Relaxed structures: In0.5Al0.3125Ga0.1875As/GaAs0.875Sb0.125 on InP(001)

Each layer is strained to the substrate's lattice, and an alloy is one quasirandom cell.

A superlattice of the two layers (Al9As45Ga29In10Sb3), relaxed in r2SCAN:
96
Lattice="8.3226 0 0 0 8.3226 0 0 0 34.2024" pbc="T T T"
Al 0.018 4.19 0.711
Al 4.143 4.179 0.693
Al 4.12 8.303 0.743
In 0.049 8.292 0.802
As 6.234 4.246 2.031
As 2.089 4.158 2.113
As 6.124 8.231 2.163
As 2.211 0 2.287
Ga 6.198 6.2 3.545
Al 2.117 2.122 3.579
In 6.2 2.116 3.595
Ga 2.118 6.195 3.565
As 8.318 6.232 4.861
As 0.112 2.081 4.98
As 4.162 6.125 4.987
As 4.039 2.192 5.104
In 0.039 4.197 6.515
Al 4.131 4.194 6.519
In 0.044 8.278 6.509
In 4.127 8.283 6.515
As 6.137 4.165 7.918
As 6.248 0.005 8.038
As 2.195 4.268 8.039
As 2.085 8.214 8.158
In 2.12 2.117 9.571
In 6.201 2.127 9.562
Ga 2.122 6.201 9.567
In 6.207 6.205 9.557
As 0.105 6.118 10.974
As 8.318 2.204 11.097
As 4.06 6.233 11.102
As 4.165 2.086 11.224
Al 0.038 4.202 12.512
Al 4.129 4.196 12.528
In 0.027 8.284 12.462
Al 4.134 8.285 12.508
As 6.248 4.284 13.833
As 6.154 8.209 13.904
As 2.168 0.003 13.981
As 2.081 4.165 13.952
Al 2.093 2.075 15.335
In 6.23 2.103 15.323
Ga 2.096 6.254 15.337
Ga 6.225 6.228 15.359
As 4.141 6.243 16.743
As 0.019 6.259 16.716
As 0.105 2.064 16.78
As 4.056 2.078 16.807
Ga 0.109 4.177 18.086
Ga 4.053 4.177 18.114
Ga 0.022 8.308 18.16
Ga 4.14 8.309 18.164
Sb 6.246 4.169 19.533
As 6.24 8.319 19.532
As 2.076 4.183 19.574
As 2.083 8.302 19.567
Ga 2.085 2.074 20.927
Ga 6.236 1.995 20.984
Ga 2.078 6.249 20.972
Ga 6.243 6.333 21.003
As 0.009 2.064 22.307
As 4.151 2.064 22.347
As 0.004 6.261 22.36
As 4.156 6.259 22.362
Ga 0.01 0.026 23.707
Ga 4.149 0.003 23.742
Ga 8.319 4.137 23.687
Ga 4.164 4.159 23.721
As 2.059 0.017 25.079
As 6.263 0.017 25.089
As 2.06 4.146 25.083
As 6.261 4.145 25.089
Ga 6.336 6.243 26.436
Ga 1.99 6.261 26.41
Ga 2.069 2.062 26.481
Ga 6.249 2.078 26.503
As 0.013 2.068 27.882
As 4.143 2.053 27.868
As 0.018 6.257 27.886
Sb 4.147 6.259 27.881
Ga 0.081 4.154 29.235
Ga 0.003 0.012 29.311
Ga 4.061 4.055 29.278
Ga 4.159 0.093 29.384
As 2.064 0.028 30.73
As 6.257 0.028 30.749
As 2.072 4.133 30.705
Sb 6.234 4.141 30.714
Ga 2.068 2.086 32.138
Ga 2.091 6.238 32.065
Ga 6.249 2.009 32.221
Ga 6.22 6.322 32.166
As 0.018 2.145 33.542
As 0.029 6.176 33.454
As 4.12 6.263 33.524
As 4.139 2.06 33.568
